Relaxed structures: P41212 MgAs4(101) on P63mc BeO(10-10)

1 cell of MgAs4(101) on 8 of BeO(10-10), with [010] along [1-210]; the film is strained by +4.3% and −0.4% in the plane and −1.1% along its normal. The learned potential PET-MAD placed the film on the substrate, for up to three pairs of terminations. DFT then relaxed up to 6 Å on each side of the interface, with the rest of the substrate held and the rest of the film rigid, and the same atoms of each slab alone.

The interface (80 As, 112 Be, 20 Mg and 112 O atoms), relaxed in r2SCAN+rVV10:
324
Lattice="5.3774 0 0 0 17.4649 0 0 0 56" pbc="T T F"
O 2.688 2.743 7.579
O 5.376 2.743 7.579
O 2.688 7.109 7.579
O 5.376 7.109 7.579
O 2.688 11.476 7.579
O 5.376 11.476 7.579
O 2.688 15.842 7.579
O 5.376 15.842 7.579
Be 2.687 4.226 7.801
Be 5.376 4.226 7.801
Be 2.687 8.592 7.801
Be 5.376 8.592 7.801
Be 2.687 12.959 7.801
Be 5.376 12.959 7.801
Be 2.687 17.325 7.801
Be 5.376 17.325 7.801
Be 1.344 2.197 8.213
Be 4.032 2.197 8.213
Be 1.344 6.563 8.213
Be 4.032 6.563 8.213
Be 1.344 10.929 8.213
Be 4.032 10.929 8.213
Be 1.344 15.296 8.213
Be 4.032 15.296 8.213
O 1.342 0.538 8.279
O 4.031 0.538 8.279
O 1.342 4.905 8.279
O 4.031 4.905 8.279
O 1.342 9.271 8.279
O 4.031 9.271 8.279
O 1.342 13.637 8.279
O 4.031 13.637 8.279
O 1.343 2.722 9.871
O 4.032 2.722 9.871
Be 1.344 4.351 9.902
Be 4.033 4.351 9.902
O 1.343 7.088 9.871
O 4.032 7.088 9.871
Be 1.344 8.717 9.902
Be 4.033 8.717 9.902
O 1.343 11.454 9.871
O 4.032 11.454 9.871
Be 1.344 13.084 9.902
Be 4.033 13.084 9.902
O 1.343 15.821 9.871
O 4.032 15.821 9.871
Be 1.344 17.45 9.902
Be 4.033 17.45 9.902
O 0 0.537 10.63
O 2.689 0.537 10.63
Be 0 2.193 10.623
Be 2.688 2.193 10.623
O 0 4.903 10.63
O 2.689 4.903 10.63
Be 0 6.559 10.623
Be 2.688 6.559 10.623
O 0 9.27 10.63
O 2.689 9.27 10.63
Be 0 10.925 10.623
Be 2.688 10.925 10.623
O 0 13.636 10.63
O 2.689 13.636 10.63
Be 0 15.292 10.623
Be 2.688 15.292 10.623
Be 0 0 12.184
Be 2.689 0 12.184
O 0 2.716 12.184
O 2.689 2.716 12.184
Be 0 4.366 12.184
Be 2.689 4.366 12.184
O 0 7.082 12.184
O 2.689 7.082 12.184
Be 0 8.732 12.184
Be 2.689 8.732 12.184
O 0 11.448 12.184
O 2.689 11.448 12.184
Be 0 13.098 12.184
Be 2.689 13.098 12.184
O 0 15.815 12.184
O 2.689 15.815 12.184
O 1.344 0.533 12.96
O 4.033 0.533 12.96
Be 1.344 2.183 12.96
Be 4.033 2.183 12.96
O 1.344 4.899 12.96
O 4.033 4.899 12.96
Be 1.344 6.549 12.96
Be 4.033 6.549 12.96
O 1.344 9.265 12.96
O 4.033 9.265 12.96
Be 1.344 10.915 12.96
Be 4.033 10.915 12.96
O 1.344 13.632 12.96
O 4.033 13.632 12.96
Be 1.344 15.282 12.96
Be 4.033 15.282 12.96
Be 1.344 0 14.513
Be 4.033 0 14.513
O 1.344 2.716 14.513
O 4.033 2.716 14.513
Be 1.344 4.366 14.513
Be 4.033 4.366 14.513
O 1.344 7.082 14.513
O 4.033 7.082 14.513
Be 1.344 8.732 14.513
Be 4.033 8.732 14.513
O 1.344 11.448 14.513
O 4.033 11.448 14.513
Be 1.344 13.098 14.513
Be 4.033 13.098 14.513
O 1.344 15.815 14.513
O 4.033 15.815 14.513
O 0 0.533 15.289
O 2.689 0.533 15.289
Be 0 2.183 15.289
Be 2.689 2.183 15.289
O 0 4.899 15.289
O 2.689 4.899 15.289
Be 0 6.549 15.289
Be 2.689 6.549 15.289
O 0 9.265 15.289
O 2.689 9.265 15.289
Be 0 10.915 15.289
Be 2.689 10.915 15.289
O 0 13.632 15.289
O 2.689 13.632 15.289
Be 0 15.282 15.289
Be 2.689 15.282 15.289
Be 0 0 16.841
Be 2.689 0 16.841
O 0 2.716 16.841
O 2.689 2.716 16.841
Be 0 4.366 16.841
Be 2.689 4.366 16.841
O 0 7.082 16.841
O 2.689 7.082 16.841
Be 0 8.732 16.841
Be 2.689 8.732 16.841
O 0 11.448 16.841
O 2.689 11.448 16.841
Be 0 13.098 16.841
Be 2.689 13.098 16.841
O 0 15.815 16.841
O 2.689 15.815 16.841
O 1.344 0.533 17.617
O 4.033 0.533 17.617
Be 1.344 2.183 17.617
Be 4.033 2.183 17.617
O 1.344 4.899 17.617
O 4.033 4.899 17.617
Be 1.344 6.549 17.617
Be 4.033 6.549 17.617
O 1.344 9.265 17.617
O 4.033 9.265 17.617
Be 1.344 10.915 17.617
Be 4.033 10.915 17.617
O 1.344 13.632 17.617
O 4.033 13.632 17.617
Be 1.344 15.282 17.617
Be 4.033 15.282 17.617
Be 1.341 0.013 19.184
Be 4.03 0.009 19.182
O 1.343 2.712 19.176
O 4.033 2.711 19.175
Be 1.344 4.372 19.183
Be 4.035 4.372 19.179
O 1.345 7.084 19.174
O 4.04 7.081 19.177
Be 1.341 8.734 19.168
Be 4.044 8.731 19.168
O 4.04 11.447 19.174
O 1.34 11.456 19.171
Be 1.341 13.111 19.187
Be 4.032 13.102 19.178
O 1.341 15.813 19.178
O 4.025 15.812 19.178
O 2.688 0.529 19.94
O 5.371 0.536 19.938
Be 0 2.17 19.916
Be 2.687 2.167 19.914
O 2.693 4.894 19.921
O 5.376 4.897 19.929
Be 0.012 6.521 19.923
Be 2.687 6.515 19.911
O 0.002 9.265 19.948
O 2.695 9.267 19.911
Be 0.013 10.905 19.938
Be 2.68 10.913 19.91
Be 2.676 15.28 19.929
Be 5.376 15.276 19.919
O 2.698 13.643 19.955
O 5.362 13.63 19.958
O 2.691 2.711 21.519
O 5.374 2.713 21.54
O 2.699 7.075 21.503
Be 2.669 8.721 21.456
O 2.694 11.461 21.469
O 5.353 15.821 21.499
Be 2.679 0.022 21.597
Be 5.372 0.025 21.592
Be 0.004 4.373 21.599
Be 2.687 4.369 21.59
O 0.011 7.078 21.553
Be 0.042 8.724 21.569
O 0.004 11.447 21.559
Be 0.023 13.104 21.579
Be 2.658 13.113 21.566
O 2.68 15.819 21.565
Be 4.028 2.064 22.041
Be 4.038 6.393 22.011
Be 4.019 10.824 22.033
Be 4.029 15.181 22.039
Be 1.347 2.07 22.063
O 1.337 0.572 22.222
O 4.025 0.569 22.25
O 1.349 4.9 22.196
O 4.031 4.916 22.225
Be 1.36 6.406 22.158
O 1.388 9.253 22.216
O 4.025 9.28 22.224
O 1.337 13.685 22.211
Be 1.309 15.214 22.174
Be 1.37 10.822 22.271
O 4.028 13.656 22.356
Mg 3.198 9.112 24.021
As 2.206 11.501 24.329
Mg 4.11 13.315 24.438
As 0.361 15.523 24.621
As 1.782 7.032 24.713
As 2.948 0.606 25.017
As 2.272 2.854 25.377
As 0.115 8.608 25.489
As 4.155 4.381 25.888
As 2.106 14.686 26.075
As 5.017 17.34 26.064
As 1.417 10.553 26.373
As 4.909 12.021 26.728
As 2.734 6.254 26.797
As 2.958 16.655 27.305
As 4.467 7.855 27.544
Mg 1.351 1.596 27.712
As 0.677 13.794 27.925
As 5.168 3.796 28.039
Mg 3.45 10.393 28.343
Mg 0.766 6.245 28.927
As 2.552 12.9 29.141
As 3.34 2.907 29.356
Mg 4.019 15.205 29.505
As 0.204 0.03 29.748
As 1.852 8.754 29.744
As 0.083 10.32 30.377
As 2.275 4.697 30.65
As 4.706 1.827 31.136
As 4.133 6.213 31.091
As 2.018 16.646 31.149
As 1.444 12.267 31.189
As 4.959 13.777 31.63
As 2.772 8.157 31.909
As 2.893 0.981 32.536
As 4.542 9.723 32.538
Mg 1.334 3.272 32.779
As 0.642 15.569 32.923
As 5.232 5.598 33.173
Mg 3.456 12.199 33.309
Mg 0.771 8.091 34.031
As 2.539 14.701 34.161
As 3.34 4.724 34.413
Mg 4.019 17.022 34.562
As 0.204 1.847 34.805
As 1.852 10.572 34.802
As 0.083 12.138 35.434
As 2.275 6.514 35.707
As 4.133 8.031 36.148
As 2.018 0.998 36.206
As 4.706 3.645 36.194
As 1.444 14.085 36.246
As 4.959 15.594 36.687
As 2.772 9.975 36.966
As 2.893 2.798 37.593
As 4.542 11.54 37.595
Mg 1.334 5.089 37.836
As 0.642 17.387 37.98
As 5.232 7.416 38.23
Mg 3.456 14.017 38.366
Mg 0.771 9.908 39.088
As 2.539 16.518 39.219
As 3.34 6.542 39.471
Mg 4.019 1.375 39.619
As 0.204 3.665 39.862
As 1.852 12.389 39.859
As 0.083 13.956 40.491
As 2.275 8.332 40.764
As 4.133 9.848 41.205
As 2.018 2.816 41.263
As 4.706 5.462 41.251
As 1.444 15.902 41.303
As 4.959 17.412 41.745
As 2.772 11.792 42.023
As 2.893 4.616 42.65
As 4.542 13.358 42.652
Mg 1.334 6.907 42.893
As 0.642 1.739 43.037
As 5.232 9.234 43.287
Mg 3.477 15.866 43.466
Mg 0.743 11.758 44.1
As 2.517 0.862 44.331
As 3.312 8.362 44.425
Mg 3.949 3.26 44.736
As 1.866 14.192 44.869
As 0.11 5.551 44.968
As 2.309 10.214 45.589
As 0.082 15.738 45.569
As 4.586 7.383 46.286
As 4.266 11.467 46.289
As 1.45 0.177 46.429
As 1.99 4.935 46.382
As 5.186 1.983 46.797
As 2.928 13.481 46.948
Mg 1.191 8.842 47.498
As 4.529 15.114 47.739
As 1.524 3.135 47.849
As 2.863 6.675 47.833
Mg 0.652 12.977 48.218
As 4.937 10.685 48.495

The strained slab of P41212 MgAs4(101) alone (80 As and 20 Mg atoms), relaxed in r2SCAN+rVV10:
100
Lattice="5.3774 0 0 0 17.4649 0 0 0 38.4" pbc="T T F"
As 2.189 11.405 6.867
Mg 3.437 9.177 7.124
As 0.066 15.526 7.548
As 1.928 7.026 7.588
Mg 3.821 13.263 7.847
As 2.712 0.804 8.082
As 0.302 8.629 8.415
As 2.243 3.042 8.485
As 4.195 4.449 8.952
As 1.564 10.682 9.101
As 1.822 14.765 9.061
As 4.754 17.308 9.057
As 2.821 6.385 9.76
As 4.97 11.928 9.788
As 2.778 16.609 10.365
As 4.586 7.935 10.483
Mg 1.268 1.531 10.714
As 0.594 13.769 10.967
As 5.184 3.798 11.08
Mg 3.428 10.365 11.303
Mg 0.801 6.269 11.908
As 2.528 12.908 12.127
As 3.315 2.905 12.352
Mg 3.994 15.203 12.501
As 0.179 0.028 12.744
As 1.827 8.752 12.741
As 0.058 10.318 13.373
As 2.25 4.694 13.646
As 4.68 1.825 14.133
As 4.107 6.211 14.087
As 1.992 16.644 14.145
As 1.419 12.265 14.185
As 4.933 13.775 14.627
As 2.746 8.155 14.905
As 2.867 0.979 15.532
As 4.516 9.721 15.534
Mg 1.309 3.27 15.775
As 0.616 15.567 15.919
As 5.206 5.596 16.169
Mg 3.431 12.197 16.305
Mg 0.746 8.088 17.027
As 2.514 14.699 17.158
As 3.315 4.722 17.41
Mg 3.994 17.02 17.558
As 0.179 1.845 17.801
As 1.827 10.57 17.798
As 0.058 12.136 18.43
As 2.25 6.512 18.703
As 4.107 8.029 19.144
As 1.992 0.996 19.202
As 4.68 3.643 19.19
As 1.419 14.083 19.242
As 4.933 15.592 19.684
As 2.746 9.973 19.962
As 2.867 2.796 20.589
As 4.516 11.538 20.591
Mg 1.309 5.087 20.832
As 0.616 17.384 20.976
As 5.206 7.414 21.227
Mg 3.431 14.015 21.362
Mg 0.746 9.906 22.084
As 2.514 16.516 22.215
As 3.315 6.54 22.467
Mg 3.994 1.373 22.616
As 0.179 3.663 22.858
As 1.827 12.387 22.855
As 0.058 13.954 23.487
As 2.25 8.33 23.761
As 4.68 5.46 24.247
As 4.107 9.846 24.201
As 1.992 2.814 24.259
As 1.419 15.9 24.3
As 4.933 17.41 24.741
As 2.746 11.79 25.02
As 2.867 4.614 25.646
As 4.516 13.356 25.649
Mg 1.309 6.905 25.89
As 0.616 1.737 26.033
As 5.206 9.232 26.284
Mg 3.452 15.864 26.462
Mg 0.718 11.757 27.096
As 2.492 0.86 27.327
As 3.287 8.36 27.422
Mg 3.924 3.258 27.732
As 1.841 14.19 27.865
As 0.085 5.549 27.964
As 2.284 10.212 28.585
As 0.057 15.736 28.565
As 4.561 7.381 29.282
As 4.24 11.465 29.285
As 1.425 0.175 29.425
As 1.965 4.933 29.378
As 5.161 1.981 29.793
As 2.902 13.479 29.944
Mg 1.165 8.84 30.495
As 4.503 15.112 30.735
As 1.499 3.133 30.845
As 2.837 6.673 30.829
Mg 0.627 12.975 31.215
As 4.912 10.683 31.491

The interface (80 As, 112 Be, 20 Mg and 112 O atoms), relaxed in r2SCAN+rVV10:
324
Lattice="5.3774 0 0 0 17.4649 0 0 0 56" pbc="T T F"
O 2.688 2.743 7.43
O 5.376 2.743 7.43
O 2.688 7.109 7.43
O 5.376 7.109 7.43
O 2.688 11.476 7.43
O 5.376 11.476 7.43
O 2.688 15.842 7.43
O 5.376 15.842 7.43
Be 2.687 4.226 7.653
Be 5.376 4.226 7.653
Be 2.687 8.592 7.653
Be 5.376 8.592 7.653
Be 2.687 12.959 7.653
Be 5.376 12.959 7.653
Be 2.687 17.325 7.653
Be 5.376 17.325 7.653
O 1.342 0.538 8.13
O 4.031 0.538 8.13
Be 1.344 2.197 8.064
Be 4.032 2.197 8.064
O 1.342 4.905 8.13
O 4.031 4.905 8.13
Be 1.344 6.563 8.064
Be 4.032 6.563 8.064
O 1.342 9.271 8.13
O 4.031 9.271 8.13
Be 1.344 10.929 8.064
Be 4.032 10.929 8.064
O 1.342 13.637 8.13
O 4.031 13.637 8.13
Be 1.344 15.296 8.064
Be 4.032 15.296 8.064
O 1.343 2.722 9.723
O 4.032 2.722 9.723
O 1.343 7.088 9.723
O 4.032 7.088 9.723
O 1.343 11.454 9.723
O 4.032 11.454 9.723
O 1.343 15.821 9.723
O 4.032 15.821 9.723
Be 1.344 4.351 9.754
Be 4.033 4.351 9.754
Be 1.344 8.717 9.754
Be 4.033 8.717 9.754
Be 1.344 13.084 9.754
Be 4.033 13.084 9.754
Be 1.344 17.45 9.754
Be 4.033 17.45 9.754
O 0 0.537 10.481
O 2.689 0.537 10.481
Be 0 2.193 10.474
Be 2.688 2.193 10.474
O 0 4.903 10.481
O 2.689 4.903 10.481
Be 0 6.559 10.474
Be 2.688 6.559 10.474
O 0 9.27 10.481
O 2.689 9.27 10.481
Be 0 10.925 10.474
Be 2.688 10.925 10.474
O 0 13.636 10.481
O 2.689 13.636 10.481
Be 0 15.292 10.474
Be 2.688 15.292 10.474
Be 0 0 12.036
Be 2.689 0 12.036
O 0 2.716 12.036
O 2.689 2.716 12.036
Be 0 4.366 12.036
Be 2.689 4.366 12.036
O 0 7.082 12.036
O 2.689 7.082 12.036
Be 0 8.732 12.036
Be 2.689 8.732 12.036
O 0 11.448 12.036
O 2.689 11.448 12.036
Be 0 13.098 12.036
Be 2.689 13.098 12.036
O 0 15.815 12.036
O 2.689 15.815 12.036
O 1.344 0.533 12.812
O 4.033 0.533 12.812
Be 1.344 2.183 12.812
Be 4.033 2.183 12.812
O 1.344 4.899 12.812
O 4.033 4.899 12.812
Be 1.344 6.549 12.812
Be 4.033 6.549 12.812
O 1.344 9.265 12.812
O 4.033 9.265 12.812
Be 1.344 10.915 12.812
Be 4.033 10.915 12.812
O 1.344 13.632 12.812
O 4.033 13.632 12.812
Be 1.344 15.282 12.812
Be 4.033 15.282 12.812
Be 1.344 0 14.364
Be 4.033 0 14.364
O 1.344 2.716 14.364
O 4.033 2.716 14.364
Be 1.344 4.366 14.364
Be 4.033 4.366 14.364
O 1.344 7.082 14.364
O 4.033 7.082 14.364
Be 1.344 8.732 14.364
Be 4.033 8.732 14.364
O 1.344 11.448 14.364
O 4.033 11.448 14.364
Be 1.344 13.098 14.364
Be 4.033 13.098 14.364
O 1.344 15.815 14.364
O 4.033 15.815 14.364
O 0 0.533 15.14
O 2.689 0.533 15.14
Be 0 2.183 15.14
Be 2.689 2.183 15.14
O 0 4.899 15.14
O 2.689 4.899 15.14
Be 0 6.549 15.14
Be 2.689 6.549 15.14
O 0 9.265 15.14
O 2.689 9.265 15.14
Be 0 10.915 15.14
Be 2.689 10.915 15.14
O 0 13.632 15.14
O 2.689 13.632 15.14
Be 0 15.282 15.14
Be 2.689 15.282 15.14
Be 0 0 16.693
Be 2.689 0 16.693
O 0 2.716 16.693
O 2.689 2.716 16.693
Be 0 4.366 16.693
Be 2.689 4.366 16.693
O 0 7.082 16.693
O 2.689 7.082 16.693
Be 0 8.732 16.693
Be 2.689 8.732 16.693
O 0 11.448 16.693
O 2.689 11.448 16.693
Be 0 13.098 16.693
Be 2.689 13.098 16.693
O 0 15.815 16.693
O 2.689 15.815 16.693
O 1.344 0.533 17.469
O 4.033 0.533 17.469
Be 1.344 2.183 17.469
Be 4.033 2.183 17.469
O 1.344 4.899 17.469
O 4.033 4.899 17.469
Be 1.344 6.549 17.469
Be 4.033 6.549 17.469
O 1.344 9.265 17.469
O 4.033 9.265 17.469
Be 1.344 10.915 17.469
Be 4.033 10.915 17.469
O 1.344 13.632 17.469
O 4.033 13.632 17.469
Be 1.344 15.282 17.469
Be 4.033 15.282 17.469
Be 1.342 0.011 19.019
Be 4.035 0.01 19.02
O 1.334 2.726 19.037
O 4.031 2.733 19.031
Be 1.338 4.37 19.046
O 1.341 7.078 19.032
O 4.031 7.076 19.03
Be 1.343 8.743 19.027
Be 4.035 8.744 19.028
O 1.353 11.447 19.029
O 4.038 11.451 19.03
Be 1.34 13.098 19.021
Be 4.05 13.103 19.028
O 1.343 15.811 19.018
O 4.039 15.81 19.018
Be 4.03 4.377 19.052
O 2.688 0.542 19.745
O 0 0.541 19.756
Be 2.692 2.173 19.773
Be 5.358 2.17 19.786
O 0.005 4.906 19.841
O 2.673 4.913 19.832
Be 2.688 6.545 19.771
Be 5.371 6.541 19.772
O 0.001 9.265 19.767
O 2.689 9.264 19.766
Be 0.004 10.897 19.773
Be 2.702 10.887 19.773
O 0.017 13.627 19.816
O 2.688 13.629 19.772
Be 2.695 15.284 19.76
Be 5.377 15.272 19.778
Be 2.709 13.1 21.306
O 2.683 15.809 21.328
Be 2.699 0.022 21.368
Be 5.37 0.018 21.395
O 2.675 2.755 21.362
O 5.356 2.753 21.444
O 2.682 7.08 21.39
O 5.371 7.078 21.385
Be 2.692 8.755 21.42
Be 5.373 8.75 21.424
O 0.026 11.454 21.372
O 2.702 11.451 21.408
O 0.011 15.795 21.366
Be 2.704 4.385 21.463
Be 5.337 4.383 21.486
Be 0.017 13.095 21.457
Be 1.339 2.074 21.861
Be 1.336 6.476 21.894
Be 1.348 10.76 21.901
Be 1.356 15.194 21.912
O 1.349 0.591 21.978
O 4.031 0.554 21.984
Be 4.027 6.465 21.968
O 1.344 9.273 22.031
O 4.032 9.278 22.024
Be 4.079 10.787 22.01
Be 4.031 15.227 22.037
Be 3.992 2.061 22.071
O 4.017 4.957 22.146
O 4.014 13.627 22.07
O 1.412 13.652 22.182
O 1.33 4.971 22.275
Mg 2.845 13.296 23.819
Mg 1.436 4.682 24.34
As 3.649 15.709 24.269
As 3.072 2.593 24.428
As 1.516 16.749 24.464
As 4.339 11.245 24.57
As 2.608 9.624 25.089
As 4.095 7.696 25.502
As 4.72 3.581 25.885
As 2.237 0.99 26.047
As 1.231 13.568 26.041
As 5.315 15.622 25.968
As 2.215 6.336 26.268
As 5.194 11.722 26.789
As 0.235 1.754 27.216
As 1.719 10.236 27.301
As 3.241 4.58 27.637
Mg 0.373 7.878 27.77
Mg 3.99 16.929 27.774
As 2.438 14.425 27.993
As 5.106 5.447 28.941
Mg 3.259 11.894 28.893
As 0.539 15.363 29.239
Mg 1.218 3.065 29.388
As 2.781 0.775 29.63
As 4.428 9.515 29.627
As 2.659 7.949 30.259
As 4.851 13.573 30.533
As 4.594 1.624 31.031
As 1.332 12.056 30.973
As 1.905 16.442 31.019
As 4.021 6.002 31.072
As 2.158 4.493 31.513
As 5.348 10.112 31.792
As 1.741 8.547 32.421
As 0.092 17.289 32.419
Mg 3.911 14.998 32.662
As 3.218 2.7 32.805
As 2.431 12.671 33.056
Mg 0.655 6.07 33.192
Mg 3.348 10.179 33.914
As 5.116 3.568 34.044
As 0.539 13.545 34.296
Mg 1.218 1.247 34.445
As 4.428 7.698 34.684
As 2.781 16.422 34.688
As 2.659 6.131 35.316
As 4.851 11.755 35.59
As 1.332 10.239 36.031
As 4.021 4.185 36.129
As 1.905 14.625 36.076
As 4.594 17.271 36.089
As 2.158 2.675 36.57
As 5.348 8.295 36.849
As 1.741 6.729 37.478
As 0.092 15.471 37.476
Mg 3.911 13.18 37.719
As 3.218 0.883 37.863
As 2.431 10.853 38.113
Mg 0.655 4.253 38.249
Mg 3.348 8.361 38.971
As 5.116 1.751 39.102
As 0.539 11.727 39.353
Mg 1.218 16.895 39.502
As 4.428 5.88 39.742
As 2.781 14.604 39.745
As 2.659 4.314 40.374
As 4.851 9.938 40.647
As 1.332 8.421 41.088
As 1.905 12.807 41.133
As 4.594 15.453 41.146
As 4.021 2.367 41.186
As 2.158 0.858 41.627
As 5.348 6.477 41.906
As 1.741 4.912 42.535
As 0.092 13.654 42.533
Mg 3.911 11.363 42.776
As 3.218 16.53 42.92
As 2.431 9.036 43.17
Mg 0.593 2.476 43.29
Mg 3.219 6.487 44.116
As 5.051 17.415 44.252
As 0.546 9.908 44.368
Mg 1.267 15.005 44.483
As 4.427 4.112 44.822
As 2.921 12.811 44.856
As 2.511 2.676 45.353
As 4.992 7.971 45.575
As 1.929 10.996 46.138
As 3.726 0.718 46.167
As 4.869 13.576 46.175
As 1.499 6.659 46.278
As 2.38 16.154 46.673
As 0.018 4.853 46.983
Mg 4.178 9.93 46.995
As 1.817 3.302 47.599
As 0.35 11.911 47.739
Mg 0.365 1.167 47.776
As 4.106 14.996 48.042
As 0.797 16.232 48.596

The strained slab of P41212 MgAs4(101) alone (80 As and 20 Mg atoms), relaxed in r2SCAN+rVV10:
100
Lattice="5.3774 0 0 0 17.4649 0 0 0 38.4" pbc="T T F"
As 3.498 15.665 6.707
As 1.435 16.91 7.245
As 3.046 2.546 7.522
Mg 3.046 13.23 7.494
As 4.555 11.138 7.637
Mg 1.473 4.535 8.233
As 2.714 9.611 8.262
As 5.075 15.749 8.602
As 4.216 7.787 8.927
As 2.193 0.897 9.085
As 4.609 3.463 9.126
As 1.062 13.733 9.133
As 2.334 6.459 9.7
As 5.198 11.746 9.896
As 0.239 1.646 10.391
As 1.773 10.361 10.428
Mg 3.961 16.903 10.792
As 3.268 4.588 10.938
As 2.378 14.51 11.033
Mg 0.503 7.959 11.127
Mg 3.287 11.98 11.981
As 5.181 5.438 12.137
As 0.536 15.394 12.356
Mg 1.215 3.096 12.505
As 2.778 0.806 12.747
As 4.425 9.547 12.744
As 2.656 7.981 13.376
As 4.848 13.604 13.65
As 4.591 1.655 14.148
As 1.329 12.088 14.09
As 1.901 16.474 14.136
As 4.017 6.034 14.189
As 2.154 4.524 14.63
As 5.345 10.144 14.909
As 1.737 8.578 15.538
As 0.088 17.32 15.535
Mg 3.908 15.029 15.779
As 3.215 2.732 15.922
As 2.428 12.703 16.173
Mg 0.652 6.101 16.308
Mg 3.345 10.21 17.031
As 5.112 3.6 17.161
As 0.536 13.577 17.413
Mg 1.215 1.279 17.562
As 4.425 7.729 17.801
As 2.778 16.453 17.804
As 2.656 6.163 18.433
As 4.848 11.787 18.707
As 1.329 10.27 19.147
As 4.017 4.216 19.246
As 1.901 14.656 19.193
As 4.591 17.302 19.206
As 2.154 2.707 19.687
As 5.345 8.326 19.966
As 1.737 6.761 20.595
As 0.088 15.503 20.593
Mg 3.908 13.212 20.836
As 3.215 0.914 20.98
As 2.428 10.885 21.23
Mg 0.652 4.284 21.366
Mg 3.345 8.393 22.088
As 5.112 1.782 22.218
As 0.536 11.759 22.47
Mg 1.215 16.926 22.619
As 4.425 5.912 22.858
As 2.778 14.636 22.862
As 2.656 4.345 23.491
As 4.848 9.969 23.764
As 1.329 8.453 24.205
As 4.017 2.399 24.303
As 1.901 12.839 24.25
As 4.591 15.485 24.263
As 2.154 0.889 24.744
As 5.345 6.509 25.023
As 0.088 13.685 25.65
As 1.737 4.943 25.652
Mg 3.908 11.394 25.893
As 3.215 16.562 26.037
As 2.428 9.067 26.287
Mg 0.59 2.507 26.407
Mg 3.216 6.519 27.233
As 5.048 17.446 27.369
As 0.543 9.94 27.485
Mg 1.264 15.036 27.6
As 4.424 4.143 27.939
As 2.918 12.842 27.973
As 2.508 2.708 28.47
As 4.989 8.002 28.692
As 3.723 0.749 29.284
As 1.926 11.028 29.255
As 4.866 13.608 29.292
As 1.496 6.69 29.395
As 2.377 16.186 29.79
As 0.014 4.884 30.1
Mg 4.175 9.961 30.112
As 1.814 3.334 30.716
Mg 0.362 1.198 30.892
As 0.347 11.942 30.856
As 4.103 15.028 31.158
As 0.794 16.263 31.713
